Relaxed point defects in OsI2C2O2 (Pbca)

Each is one defect in a periodic cell, named by the atoms that it adds and removes. Nearby atoms may have rearranged, and its site needn't be the most stable one. Unless it was free, the lattice is the bulk crystal's, which may come from another functional.

One I vacancy (C32I31O32Os16, charge +1), relaxed in r2SCAN+rVV10:
111
Lattice="0 0 13.5341 -12.9009 0 6.7671 0 -15.2024 0" pbc="T T T"
I -0.177 -4.621 1.637
O -0.072 -8.182 1.718
O -0.001 -0.419 1.743
C -0.683 -1.273 2.13
Os -1.76 -2.626 2.815
Os -4.795 -10.299 2.882
C -2.903 -1.404 3.629
C -3.706 -9.029 3.697
I -3.261 -4.729 3.938
I -3.251 -12.376 3.979
O -3.616 -0.652 4.148
O -3.016 -8.25 4.204
C -7.093 -6.255 4.597
O -6.372 -7.066 5.005
I -0.206 -2.892 5.021
I -6.344 -10.601 5.089
I -6.628 -2.954 5.062
O -6.597 -14.666 5.172
C -0.63 -6.222 5.474
C -5.847 -13.881 5.575
O -9.944 -0.604 5.931
O -9.36 -8.131 6.062
I -9.72 -4.723 6.136
Os -1.752 -4.925 6.188
Os -4.712 -12.575 6.259
I -9.841 -12.449 6.331
C -9.267 -1.392 6.449
C -10.042 -8.917 6.57
C -3.572 -13.818 7.046
C -2.86 -6.189 6.988
I -3.185 -10.476 7.348
Os -11.085 -10.228 7.286
I -3.28 -2.864 7.347
Os -8.181 -2.66 7.263
O -3.548 -6.966 7.501
O -2.857 -14.574 7.552
C -12.23 -8.944 8.04
C -7.037 -1.376 7.974
O -0.056 -8.227 8.42
I -0.194 -4.678 8.393
O -6.296 -0.588 8.388
I -6.215 -12.306 8.491
O -6.54 -8.192 8.461
I -6.639 -4.673 8.455
C -5.797 -8.972 8.887
C -0.632 -1.381 8.882
O -10.017 -6.947 9.314
O -9.164 -14.482 9.445
I -9.546 -10.379 9.533
I -9.712 -2.828 9.506
Os -4.666 -10.256 9.616
Os -1.754 -2.68 9.59
C -9.327 -6.172 9.834
C -9.846 -13.696 9.949
C -3.547 -8.991 10.401
C -2.857 -1.417 10.399
Os -8.214 -4.925 10.647
Os -10.966 -12.427 10.741
I -3.269 -4.762 10.736
I -3.131 -12.309 10.798
O -2.843 -8.23 10.916
O -3.54 -0.633 10.909
C -12.132 -13.74 11.378
C -7.097 -6.227 11.361
O -0.201 -14.709 11.745
O -12.888 -14.536 11.738
O -6.543 -14.59 11.788
I -12.654 -10.521 11.827
I -6.202 -10.469 11.839
O -12.806 -7.03 11.833
O -6.365 -7.025 11.775
I -0.183 -2.966 11.777
I -6.638 -2.939 11.842
C -5.815 -13.808 12.235
C -0.638 -6.265 12.308
O -9.964 -0.611 12.716
O -9.258 -8.284 12.807
I -9.739 -4.733 12.891
Os -4.705 -12.529 13.007
I -9.543 -12.381 12.977
Os -1.752 -4.943 12.986
C -9.291 -1.402 13.233
C -9.957 -9.059 13.304
C -3.619 -13.815 13.808
C -2.874 -6.186 13.801
Os -8.201 -2.674 14.039
Os -11.089 -10.328 14.079
I -3.269 -2.846 14.098
I -3.181 -10.496 14.24
O -2.937 -14.595 14.323
O -3.575 -6.956 14.309
C -12.225 -9.019 14.775
C -7.067 -1.388 14.758
I -6.32 -12.318 15.175
I -6.652 -4.697 15.215
O -12.801 -0.58 15.242
O -6.332 -0.594 15.173
I -12.691 -12.299 15.258
O -6.662 -8.221 15.27
C -5.924 -9.006 15.693
O -10.008 -6.986 16.107
O -9.341 -14.554 16.198
I -9.725 -2.867 16.282
I -9.688 -10.483 16.409
C -9.321 -6.205 16.619
C -10.062 -13.81 16.71
Os -8.208 -4.948 17.42
Os -11.209 -12.579 17.513
C -12.355 -13.908 18.145
O -12.816 -7.089 18.696
I -12.768 -10.615 18.798

One interstitial O atom (C32I32O33Os16, charge -2), relaxed in r2SCAN+rVV10:
113
Lattice="0 0 13.5341 -12.9009 0 6.7671 0 -15.2024 0" pbc="T T T"
O -0.008 -8.189 1.629
I -0.238 -4.687 1.651
C -0.659 -1.38 2.124
Os -4.685 -10.294 2.801
Os -1.786 -2.676 2.833
C -3.54 -9.027 3.53
C -2.912 -1.436 3.648
I -3.189 -12.455 3.817
O -2.827 -8.213 3.949
I -3.313 -4.756 3.961
O -3.63 -0.693 4.169
C -7.098 -6.212 4.654
O -0.063 -14.727 4.832
I -6.188 -10.51 5.03
I -0.238 -2.972 5.04
O -6.346 -6.981 5.08
I -6.681 -2.909 5.1
O -6.572 -14.623 5.361
C -0.711 -6.288 5.51
C -5.793 -13.808 5.657
O -9.302 -8.201 5.905
I -9.553 -12.319 6.023
O -10.022 -0.622 6.006
Os -4.57 -12.506 6.177
Os -1.816 -4.971 6.213
I -9.759 -4.73 6.171
C -9.973 -8.992 6.425
C -9.325 -1.39 6.519
C -3.48 -13.742 7.013
I -2.906 -10.472 6.965
C -2.994 -6.21 6.976
Os -11.069 -10.268 7.214
I -3.324 -2.866 7.342
Os -8.221 -2.661 7.318
O -3.762 -6.941 7.43
O -2.806 -14.522 7.552
C -12.185 -8.984 7.961
C -7.086 -1.378 8.051
O -0.034 -8.1 8.187
I -12.634 -12.302 8.322
I -6.024 -11.98 8.415
I -0.267 -4.714 8.422
I -6.686 -4.697 8.482
O -12.82 -0.594 8.472
O -6.349 -0.605 8.494
C -0.679 -1.392 8.875
O -6.607 -7.912 9.037
O -9.267 -14.637 9.207
I -9.52 -10.537 9.447
C -5.798 -8.68 9.434
O -9.986 -7.019 9.356
I -9.75 -2.881 9.551
Os -1.811 -2.685 9.593
C -9.959 -13.866 9.727
O -2.725 -8.943 9.705
C -9.307 -6.24 9.879
Os -4.666 -9.944 10.038
C -2.924 -1.426 10.397
Os -11.088 -12.62 10.534
Os -8.231 -4.96 10.69
I -3.307 -4.788 10.734
I -3.156 -12.259 10.827
C -3.344 -8.663 10.804
O -3.623 -0.657 10.906
C -12.227 -13.921 11.207
C -7.125 -6.237 11.488
O -0.076 -14.612 11.746
I -12.671 -10.651 11.681
O -3.057 -7.913 11.735
I -0.247 -2.945 11.789
O -6.561 -14.701 11.871
I -6.4 -10.653 11.905
O -12.883 -7.087 11.861
I -6.675 -2.949 11.868
O -6.436 -6.987 12.031
C -5.84 -13.892 12.289
C -0.712 -6.27 12.277
O -9.387 -8.296 12.561
O -10.082 -0.71 12.704
I -9.692 -12.471 12.867
I -9.762 -4.778 12.932
Os -4.734 -12.595 13.015
Os -1.806 -4.945 12.988
C -10.057 -9.09 13.077
C -9.369 -1.451 13.237
C -3.575 -13.828 13.778
C -2.919 -6.182 13.836
Os -11.171 -10.317 13.914
I -3.219 -10.474 14.076
I -3.309 -2.842 14.121
Os -8.247 -2.687 14.059
O -2.842 -14.601 14.245
O -3.602 -6.889 14.442
C -12.263 -8.959 14.57
C -7.129 -1.385 14.778
I -6.291 -12.323 15.226
I -12.816 -12.191 15.217
O -12.835 -0.607 15.229
O -6.393 -0.604 15.211
O -6.562 -8.174 15.299
I -6.683 -4.681 15.254
C -5.82 -8.987 15.668
O -9.429 -14.587 16.008
I -9.645 -10.449 16.167
O -10.046 -6.963 16.153
I -9.77 -2.869 16.306
C -10.09 -13.784 16.523
C -9.344 -6.197 16.664
Os -11.156 -12.508 17.35
Os -8.237 -4.931 17.461
C -12.266 -13.8 18.091
I -12.662 -10.469 18.558
O -12.857 -7.044 18.634

One interstitial O atom (C32I32O33Os16, charge -1, atomic moments summing to 0.9 μB), relaxed in r2SCAN+rVV10:
113
Lattice="0 0 13.5341 -12.9009 0 6.7671 0 -15.2024 0" pbc="T T T"
O -0.069 -8.185 1.635
I -0.234 -4.691 1.643
C -0.672 -1.384 2.089
Os -4.682 -10.273 2.833
Os -1.795 -2.678 2.81
C -3.572 -9.023 3.646
C -2.914 -1.423 3.609
I -3.196 -12.382 3.957
I -3.304 -4.758 3.958
O -3.615 -0.659 4.124
O -2.879 -8.243 4.152
C -7.106 -6.232 4.637
O -0.076 -14.635 4.987
I -6.266 -10.535 5.02
I -0.242 -2.914 5.021
O -6.623 -14.653 5.122
O -6.368 -7.016 5.061
I -6.665 -2.939 5.094
C -5.873 -13.86 5.516
C -0.642 -6.229 5.484
O -9.329 -8.225 5.935
O -10.003 -0.622 5.97
I -9.606 -12.349 6.104
Os -4.725 -12.571 6.209
Os -1.777 -4.943 6.197
I -9.757 -4.735 6.154
C -10.013 -9.006 6.451
C -9.315 -1.396 6.487
C -3.633 -13.826 7.027
C -2.9 -6.217 6.969
I -3.178 -10.514 7.291
Os -11.115 -10.269 7.254
Os -8.221 -2.668 7.296
O -3.621 -6.99 7.436
I -3.331 -2.892 7.351
O -2.949 -14.601 7.556
C -12.238 -8.977 7.978
C -7.075 -1.395 8.025
I -12.671 -12.283 8.435
I -6.281 -12.3 8.404
I -0.234 -4.666 8.404
O -12.834 -0.597 8.436
I -6.692 -4.69 8.484
O -6.322 -0.632 8.458
O -6.365 -8.037 8.603
C -0.719 -1.38 8.901
C -5.613 -8.849 8.985
O -9.324 -14.592 9.308
O -10.051 -6.969 9.365
I -9.586 -10.472 9.501
I -9.758 -2.844 9.529
Os -4.537 -10.169 9.636
Os -1.826 -2.699 9.606
C -10.006 -13.811 9.825
O -2.386 -8.907 9.886
C -9.362 -6.192 9.879
C -2.956 -1.463 10.42
Os -11.11 -12.549 10.632
C -3.365 -8.758 10.663
Os -8.261 -4.927 10.678
I -3.294 -4.839 10.719
I -3.091 -12.341 10.751
O -3.658 -0.699 10.935
C -12.239 -13.843 11.342
C -7.17 -6.22 11.464
O -3.599 -8.067 11.642
O -6.539 -14.573 11.788
O -0.078 -14.634 11.77
I -12.679 -10.546 11.803
I -6.118 -10.442 11.784
O -12.803 -7.017 11.833
I -0.251 -2.966 11.794
I -6.679 -2.929 11.857
O -6.486 -6.998 11.973
C -5.798 -13.789 12.215
C -0.688 -6.294 12.275
O -9.31 -8.245 12.666
O -10.038 -0.631 12.751
I -9.588 -12.348 12.877
I -9.779 -4.721 12.924
Os -4.661 -12.525 12.962
Os -1.799 -4.983 12.98
C -9.997 -9.022 13.183
C -9.34 -1.4 13.264
C -3.589 -13.811 13.77
C -2.906 -6.227 13.824
Os -11.116 -10.261 13.999
I -3.32 -2.891 14.103
Os -8.232 -2.662 14.065
I -3.123 -10.482 14.151
O -2.915 -14.605 14.281
O -3.585 -6.956 14.411
C -12.206 -8.911 14.671
C -7.1 -1.376 14.79
O -12.885 -8.05 15.039
I -6.253 -12.254 15.145
I -12.711 -12.228 15.204
O -6.529 -8.168 15.243
I -6.684 -4.684 15.237
O -6.364 -0.591 15.219
O -12.893 -0.577 15.257
C -5.795 -8.968 15.651
O -9.367 -14.57 16.062
O -10.037 -6.971 16.131
I -9.618 -10.449 16.26
I -9.751 -2.856 16.311
C -10.048 -13.788 16.582
C -9.344 -6.199 16.646
Os -11.144 -12.527 17.4
Os -8.233 -4.939 17.446
C -12.261 -13.828 18.116
I -12.686 -10.514 18.592
O -12.853 -7.086 18.627

One interstitial Os atom (C32I32O32Os17, charge +2), loosely relaxed in r2SCAN+rVV10:
113
Lattice="0 0 13.5341 -12.9009 0 6.7671 0 -15.2024 0" pbc="T T T"
O -0.309 -7.944 1.407
I -0.177 -4.609 1.621
C -0.68 -1.315 2.121
Os -1.756 -2.648 2.834
Os -4.745 -10.296 2.932
C -3.638 -9.021 3.727
C -2.877 -1.414 3.663
I -3.249 -4.763 3.952
I -3.305 -12.35 4.203
O -2.938 -8.252 4.233
O -3.563 -0.645 4.192
C -7.076 -6.259 4.619
O -6.42 -14.784 4.904
O -6.336 -7.049 5.034
I -0.187 -2.952 5.024
I -6.386 -10.447 5.083
I -6.637 -2.979 5.089
C -5.909 -13.908 5.459
C -0.643 -6.285 5.511
I -9.118 -12.9 5.782
O -9.282 -8.109 5.94
O -10.139 -0.765 5.959
Os -1.745 -4.96 6.205
I -9.724 -4.761 6.154
Os -4.993 -12.531 6.324
C -9.382 -1.488 6.463
C -9.994 -8.778 6.555
C -2.868 -6.205 7.014
C -3.907 -13.787 7.192
I -3.269 -2.872 7.329
Os -8.212 -2.675 7.276
I -3.474 -10.476 7.478
Os -11.111 -9.978 7.453
O -3.567 -6.974 7.528
O -3.211 -14.545 7.716
C -12.38 -8.683 7.854
C -7.091 -1.348 7.939
Os -9.437 -12.25 8.206
I -12.17 -12.327 8.284
O -6.353 -0.531 8.305
O -0.13 -8.196 8.424
I -0.192 -4.672 8.409
I -6.667 -12.349 8.526
I -6.632 -4.638 8.491
O -12.894 -0.48 8.463
O -6.777 -8.113 8.568
C -0.644 -1.357 8.865
C -6.063 -8.909 9.013
O -10.053 -6.903 9.394
I -9.714 -2.826 9.539
I -9.593 -10.037 9.644
Os -1.76 -2.658 9.577
Os -4.957 -10.229 9.728
O -8.904 -14.621 9.887
C -9.513 -13.616 9.855
C -9.332 -6.136 9.889
C -2.874 -1.4 10.378
C -3.8 -8.992 10.467
Os -10.861 -12.376 10.636
Os -8.202 -4.903 10.684
I -3.276 -4.733 10.733
I -3.407 -12.314 10.761
O -3.562 -0.618 10.888
O -3.071 -8.238 10.952
C -11.85 -13.881 11.128
O -12.507 -14.779 11.426
C -7.087 -6.215 11.388
O -6.368 -7.029 11.794
I -0.208 -2.904 11.783
O -0.082 -14.58 11.895
I -12.69 -10.755 11.916
O -12.84 -7.117 11.88
I -6.627 -2.922 11.877
O -6.654 -14.642 11.974
I -6.347 -10.468 12.022
C -0.634 -6.212 12.255
C -5.922 -13.847 12.385
O -9.408 -8.261 12.701
O -9.947 -0.606 12.771
I -9.725 -4.724 12.928
I -9.587 -12.364 13.004
Os -1.752 -4.916 12.973
Os -4.778 -12.56 13.087
C -10.071 -9.035 13.252
C -9.271 -1.397 13.28
C -3.637 -13.833 13.825
C -2.844 -6.191 13.782
Os -11.155 -10.297 14.091
I -3.284 -2.855 14.13
Os -8.181 -2.675 14.08
O -2.908 -14.587 14.313
I -3.135 -10.593 14.291
O -3.522 -6.984 14.286
C -12.293 -8.986 14.784
C -7.05 -1.391 14.804
O -6.533 -8.227 15.185
I -6.643 -4.706 15.243
O -6.321 -0.594 15.225
O -12.826 -0.544 15.221
I -6.269 -12.349 15.328
I -12.751 -12.213 15.375
C -5.824 -9.009 15.658
O -9.544 -14.647 15.837
O -10.005 -7.006 16.126
I -9.591 -10.462 16.298
I -9.717 -2.883 16.311
C -10.126 -13.869 16.46
C -9.317 -6.225 16.636
Os -8.205 -4.968 17.441
Os -11.054 -12.582 17.456
C -12.217 -13.843 18.211
O -12.815 -7.022 18.607
I -12.464 -10.531 18.704

One interstitial Os atom (C32I32O32Os17, charge +1, atomic moments summing to 0.9 μB), relaxed in r2SCAN+rVV10:
113
Lattice="0 0 13.5341 -12.9009 0 6.7671 0 -15.2024 0" pbc="T T T"
O -0.316 -7.959 1.398
I -0.171 -4.615 1.617
C -0.655 -1.321 2.114
Os -1.747 -2.644 2.822
Os -4.717 -10.29 2.915
C -3.616 -9.009 3.706
C -2.854 -1.4 3.653
I -3.257 -4.745 3.946
I -3.272 -12.333 4.191
O -2.925 -8.235 4.218
O -3.535 -0.627 4.183
C -7.051 -6.254 4.64
O -6.362 -14.779 4.9
I -0.181 -2.946 5.016
I -6.363 -10.443 5.06
O -6.298 -7.029 5.061
I -6.654 -2.964 5.092
C -5.872 -13.889 5.454
C -0.643 -6.264 5.498
I -9.12 -12.982 5.746
O -9.22 -8.143 5.991
O -10.242 -0.851 5.972
Os -1.749 -4.945 6.198
I -9.717 -4.786 6.167
Os -4.965 -12.507 6.316
C -9.442 -1.527 6.471
C -9.945 -8.807 6.602
C -2.871 -6.19 7.008
C -3.886 -13.756 7.198
I -3.268 -2.852 7.327
Os -8.228 -2.675 7.281
I -3.461 -10.444 7.476
Os -11.081 -9.983 7.491
O -3.57 -6.958 7.524
O -3.198 -14.517 7.729
C -12.378 -8.698 7.862
C -7.124 -1.322 7.918
Os -9.405 -12.189 8.163
I -12.133 -12.356 8.284
O -6.389 -0.495 8.266
O -0.107 -8.18 8.445
I -0.192 -4.666 8.4
I -6.666 -12.294 8.496
I -6.621 -4.616 8.494
O -12.859 -0.495 8.457
O -6.78 -8.096 8.579
C -0.641 -1.347 8.863
C -6.07 -8.9 9.015
O -10.071 -6.859 9.365
I -9.709 -2.817 9.557
Os -1.754 -2.652 9.576
O -8.958 -14.601 9.738
Os -4.961 -10.221 9.722
I -9.629 -10.021 9.731
C -9.59 -13.603 9.787
C -9.338 -6.114 9.872
C -2.866 -1.396 10.381
C -3.811 -8.991 10.484
Os -10.91 -12.434 10.67
I -3.402 -12.31 10.749
Os -8.195 -4.901 10.683
I -3.274 -4.731 10.725
O -3.555 -0.616 10.893
O -3.09 -8.236 10.981
C -11.917 -13.89 11.209
C -7.088 -6.225 11.375
O -12.591 -14.777 11.521
O -6.371 -7.047 11.769
I -0.199 -2.916 11.779
O -0.136 -14.592 11.881
I -12.704 -10.687 11.918
O -12.831 -7.083 11.858
I -6.619 -2.929 11.89
O -6.655 -14.643 11.97
I -6.359 -10.492 12.009
C -0.633 -6.217 12.246
C -5.919 -13.849 12.379
O -9.363 -8.256 12.777
O -9.95 -0.625 12.773
I -9.718 -4.734 12.928
I -9.612 -12.377 13.02
Os -1.749 -4.921 12.968
Os -4.77 -12.565 13.077
C -10.047 -9.037 13.292
C -9.273 -1.411 13.287
C -3.624 -13.831 13.816
C -2.843 -6.193 13.777
Os -11.152 -10.291 14.106
I -3.275 -2.847 14.117
Os -8.18 -2.686 14.089
O -2.895 -14.584 14.307
I -3.116 -10.597 14.268
O -3.521 -6.985 14.283
C -12.276 -8.976 14.803
C -7.058 -1.399 14.819
O -6.516 -8.229 15.173
I -6.638 -4.716 15.249
O -6.332 -0.6 15.241
O -12.826 -0.536 15.214
I -6.249 -12.345 15.323
I -12.792 -12.179 15.374
C -5.801 -9.008 15.642
O -9.617 -14.706 15.82
O -9.981 -7.035 16.147
I -9.593 -10.51 16.313
I -9.72 -2.911 16.316
C -10.193 -13.917 16.437
C -9.295 -6.251 16.656
Os -11.092 -12.622 17.441
Os -8.195 -4.979 17.454
C -12.264 -13.862 18.195
O -12.816 -7.024 18.589
I -12.43 -10.551 18.732

One interstitial C atom (C33I32O32Os16, charge +2), relaxed in r2SCAN+rVV10:
113
Lattice="0 0 13.5341 -12.9009 0 6.7671 0 -15.2024 0" pbc="T T T"
O -0.424 -8.081 1.491
I -0.167 -4.598 1.581
O 0 -0.438 1.764
C -0.697 -1.293 2.126
Os -1.778 -2.649 2.789
Os -4.656 -10.287 2.941
C -2.928 -1.432 3.601
C -3.517 -9.043 3.73
I -3.261 -4.774 3.9
I -3.163 -12.384 4.085
O -3.638 -0.673 4.112
O -2.794 -8.29 4.23
C -7.086 -6.194 4.547
O -0.043 -14.638 4.993
O -6.372 -7.001 4.976
I -6.633 -2.899 5.005
I -0.209 -2.923 4.981
O -6.628 -14.569 5.181
I -6.197 -10.492 5.158
C -0.607 -6.242 5.437
C -5.857 -13.813 5.598
O -9.591 -8.092 5.583
O -9.907 -0.497 5.945
Os -1.743 -4.959 6.148
I -9.733 -4.669 6.059
I -9.694 -12.208 6.227
C -10.241 -8.835 6.156
Os -4.692 -12.552 6.32
C -9.251 -1.322 6.431
C -2.842 -6.229 6.95
C -3.605 -13.846 7.109
Os -11.232 -10.107 7.237
Os -8.183 -2.626 7.214
I -3.292 -2.906 7.291
I -3.111 -10.521 7.459
O -3.527 -7.012 7.462
O -2.919 -14.627 7.616
C -12.551 -8.818 7.858
C -7.038 -1.355 7.942
I -6.653 -4.662 8.389
I -0.19 -4.681 8.354
O -6.303 -0.567 8.367
O -6.41 -8.169 8.522
I -6.208 -12.292 8.555
I -12.603 -12.143 8.6
O -0.098 -8.218 8.567
C -10.179 -9.992 8.667
C -0.662 -1.382 8.822
C -5.687 -8.962 8.959
O -9.982 -7.008 9.301
O -9.25 -14.515 9.462
I -9.718 -2.825 9.452
Os -1.772 -2.69 9.533
Os -4.61 -10.282 9.707
C -9.319 -6.188 9.796
C -9.94 -13.761 9.995
I -8.926 -10.177 10.169
C -2.897 -1.443 10.336
C -3.46 -9.033 10.48
Os -8.225 -4.92 10.586
I -3.27 -4.777 10.691
Os -11.069 -12.507 10.83
I -3.178 -12.421 10.845
O -3.597 -0.675 10.85
O -2.747 -8.271 10.977
C -7.101 -6.209 11.315
C -12.204 -13.833 11.391
O -6.378 -7.012 11.737
I -0.202 -2.929 11.727
O -12.77 -7.037 11.79
I -6.64 -2.929 11.773
O -6.617 -14.606 11.935
O -0.102 -14.632 11.914
I -12.555 -10.472 11.905
I -6.122 -10.415 11.969
C -0.596 -6.23 12.263
C -5.862 -13.843 12.367
O -9.987 -0.603 12.637
I -9.747 -4.704 12.831
Os -1.738 -4.934 12.93
O -9.25 -8.2 12.998
Os -4.703 -12.576 13.093
I -9.589 -12.394 13.077
C -9.303 -1.384 13.156
C -9.972 -8.978 13.462
C -2.843 -6.194 13.743
C -3.629 -13.861 13.898
Os -8.205 -2.644 13.968
I -3.276 -2.862 14.061
I -3.146 -10.538 14.238
Os -11.107 -10.268 14.18
O -3.526 -6.983 14.247
O -2.94 -14.625 14.425
C -7.078 -1.348 14.679
C -12.255 -8.987 14.9
O -6.353 -0.543 15.091
I -6.65 -4.653 15.153
O -12.837 -0.573 15.185
I -12.663 -12.332 15.281
I -6.24 -12.294 15.307
O -6.481 -8.172 15.33
C -5.76 -8.971 15.754
O -9.969 -6.977 16.054
I -9.732 -2.838 16.209
O -9.294 -14.557 16.262
I -9.619 -10.477 16.42
C -9.299 -6.173 16.555
C -10.007 -13.799 16.761
Os -8.205 -4.9 17.354
Os -11.161 -12.539 17.507
C -12.279 -13.849 18.238
I -12.864 -10.545 18.581
O -12.747 -7.046 18.677

O in place of one C atom (C31I32O33Os16, charge -1, atomic moments summing to 0.8 μB), relaxed in r2SCAN+rVV10:
112
Lattice="0 0 13.5341 -12.9009 0 6.7671 0 -15.2024 0" pbc="T T T"
O -0.533 -8.529 0.834
I -0.192 -4.847 1.702
C -0.56 -1.487 2.072
Os -4.681 -10.293 2.824
Os -1.696 -2.75 2.833
C -3.554 -9.04 3.614
C -2.783 -1.457 3.613
I -3.197 -12.372 4.007
I -3.255 -4.77 4.033
O -2.859 -8.266 4.125
O -3.466 -0.67 4.119
C -7.052 -6.223 4.705
O -0.045 -14.631 4.997
I -6.275 -10.511 5.014
I -0.149 -2.966 5.045
O -6.595 -14.613 5.117
O -6.307 -7.001 5.13
I -6.628 -2.905 5.138
C -5.871 -13.811 5.534
C -0.59 -6.242 5.563
O -9.302 -8.23 5.929
O -10.043 -0.652 5.995
Os -4.744 -12.514 6.242
I -9.676 -12.309 6.151
I -9.684 -4.746 6.234
Os -1.718 -4.942 6.27
C -10.015 -8.996 6.463
C -9.329 -1.399 6.517
C -3.66 -13.776 7.074
C -2.83 -6.191 7.087
Os -11.101 -10.216 7.26
Os -8.191 -2.627 7.334
I -3.211 -10.438 7.364
I -3.221 -2.84 7.395
O -2.984 -14.559 7.597
O -3.526 -6.958 7.605
C -7.081 -1.307 8.03
O -12.275 -8.816 8.172
I -6.332 -12.175 8.417
O -0.168 -8.155 8.415
O -12.727 -0.711 8.392
O -6.352 -0.504 8.436
I -12.73 -12.221 8.504
O -6.514 -8.078 8.54
I -0.148 -4.658 8.46
I -6.601 -4.598 8.536
C -5.803 -8.902 8.939
C -0.599 -1.362 8.954
O -9.304 -14.479 9.341
O -9.974 -6.902 9.399
I -9.672 -10.346 9.552
Os -4.707 -10.236 9.627
I -9.697 -2.815 9.589
Os -1.719 -2.669 9.659
C -10.004 -13.709 9.855
C -9.275 -6.141 9.915
C -3.566 -9.008 10.437
C -2.84 -1.424 10.472
Os -11.131 -12.481 10.673
I -3.223 -12.36 10.729
Os -8.162 -4.886 10.732
I -3.234 -4.773 10.758
O -2.862 -8.242 10.946
O -3.543 -0.662 10.988
C -12.229 -13.808 11.369
C -7.044 -6.19 11.438
O -6.65 -14.596 11.824
O -0.162 -14.597 11.814
I -6.257 -10.499 11.833
I -12.729 -10.503 11.868
O -12.745 -7.026 11.921
O -6.314 -6.987 11.855
I -0.166 -2.953 11.866
I -6.612 -2.887 11.932
C -5.899 -13.822 12.249
C -0.553 -6.266 12.203
O -9.37 -8.182 12.787
O -9.98 -0.611 12.837
I -9.62 -12.276 12.929
Os -4.739 -12.562 12.981
Os -1.701 -5.023 12.991
I -9.687 -4.715 12.974
C -10.069 -8.962 13.285
C -9.282 -1.383 13.343
C -3.657 -13.855 13.768
C -2.795 -6.321 13.753
I -3.154 -10.553 14.123
Os -11.178 -10.228 14.075
Os -8.173 -2.651 14.137
O -3.501 -7.094 14.247
I -3.243 -2.976 14.151
O -2.984 -14.651 14.275
C -12.321 -8.946 14.782
C -7.043 -1.369 14.869
I -12.733 -12.254 15.228
I -6.275 -12.285 15.197
O -6.488 -8.183 15.185
I -6.629 -4.682 15.305
O -12.772 -0.567 15.299
O -6.301 -0.589 15.297
C -5.775 -8.988 15.618
O -9.396 -14.569 16.147
O -9.991 -6.954 16.189
I -9.656 -10.431 16.321
I -9.704 -2.861 16.373
C -10.086 -13.784 16.653
C -9.294 -6.194 16.715
Os -11.193 -12.519 17.454
Os -8.18 -4.935 17.515
C -12.327 -13.798 18.171
O -12.705 -6.984 18.461
I -12.712 -10.486 18.654

I in place of one Os atom (C32I33O32Os15, charge +1, atomic moments summing to 1.5 μB), loosely relaxed in r2SCAN+rVV10:
112
Lattice="0 0 13.5341 -12.9009 0 6.7671 0 -15.2024 0" pbc="T T T"
I -0.159 -4.693 1.404
O -1.359 -7.904 1.872
C -0.514 -1.431 1.931
C -0.634 -8.419 2.582
Os -1.676 -2.69 2.654
Os -4.766 -10.303 3.049
C -2.747 -1.406 3.475
I -3.223 -4.752 3.789
C -3.713 -9.016 3.883
O -3.414 -0.618 3.998
I -3.17 -12.327 4.18
O -3.075 -8.23 4.448
C -6.859 -6.162 4.426
O -6.068 -6.901 4.838
I -0.106 -3.022 4.837
I -6.598 -2.865 4.87
O -6.383 -14.719 5.204
O -0.042 -14.714 5.312
I -6.285 -10.607 5.264
C -0.636 -6.279 5.452
O -8.597 -8.24 5.575
C -9.7 -7.964 5.648
C -5.722 -13.899 5.683
O -10.138 -0.821 5.739
I -9.645 -4.752 5.931
Os -1.749 -4.93 6.067
I -9.456 -12.73 6.211
C -9.36 -1.494 6.269
Os -4.672 -12.56 6.433
C -2.91 -6.133 6.893
I -3.196 -2.768 7.139
Os -8.163 -2.668 7.079
C -3.524 -13.781 7.243
O -3.625 -6.878 7.415
I -3.233 -10.417 7.567
I -11.185 -9.866 7.604
O -2.796 -14.528 7.748
C -7.092 -1.333 7.814
I -6.567 -4.65 8.249
I -0.18 -4.652 8.254
O -12.646 -0.68 8.269
O -6.392 -0.523 8.255
I -6.276 -12.322 8.611
O -6.657 -8.227 8.591
O -0.068 -8.177 8.622
C -0.546 -1.337 8.711
I -12.731 -12.497 8.814
C -5.924 -9.001 9.045
O -9.826 -7.034 9.138
I -9.673 -2.917 9.325
Os -1.706 -2.611 9.411
O -9.26 -14.555 9.616
C -9.161 -6.236 9.652
Os -4.777 -10.264 9.793
I -9.594 -10.443 10.002
C -9.977 -13.807 10.127
C -2.81 -1.341 10.212
Os -8.094 -4.952 10.466
I -3.278 -4.654 10.53
C -3.704 -8.957 10.578
O -3.507 -0.576 10.731
Os -11.128 -12.578 10.938
I -3.199 -12.292 10.949
O -3.025 -8.16 11.072
C -6.937 -6.217 11.19
O -6.2 -6.998 11.625
O -0.024 -7.039 11.583
I -6.609 -2.886 11.645
I -0.173 -2.918 11.621
C -12.226 -13.917 11.653
O -12.789 -7.107 11.904
O -6.581 -14.628 11.984
I -6.311 -10.522 12.017
C -0.714 -6.224 12.027
O -0.235 -14.582 12.145
I -12.738 -10.629 12.151
C -5.854 -13.842 12.426
O -10.011 -0.689 12.556
I -9.63 -4.814 12.707
Os -1.781 -4.897 12.775
O -9.288 -8.349 13.035
C -9.308 -1.457 13.063
Os -4.734 -12.551 13.169
I -9.671 -12.47 13.225
C -10.009 -9.109 13.525
C -2.974 -6.112 13.535
Os -8.167 -2.694 13.852
C -3.608 -13.81 13.952
O -3.746 -6.842 13.993
I -3.221 -2.788 13.957
I -3.228 -10.494 14.347
Os -11.157 -10.341 14.322
O -2.896 -14.573 14.452
C -7.081 -1.382 14.599
C -12.251 -9 15.006
I -6.56 -4.667 15.026
O -6.376 -0.578 15.044
O -12.679 -0.567 15.079
I -6.259 -12.352 15.396
O -6.646 -8.24 15.431
I -12.778 -12.279 15.527
C -5.911 -9.026 15.859
O -9.794 -7.07 15.963
I -9.685 -2.96 16.084
O -9.582 -14.712 16.282
I -9.631 -10.582 16.544
C -9.131 -6.258 16.455
C -10.206 -13.915 16.837
Os -8.076 -4.944 17.248
Os -11.197 -12.597 17.713
C -12.372 -13.838 18.465
I -12.744 -10.502 18.797
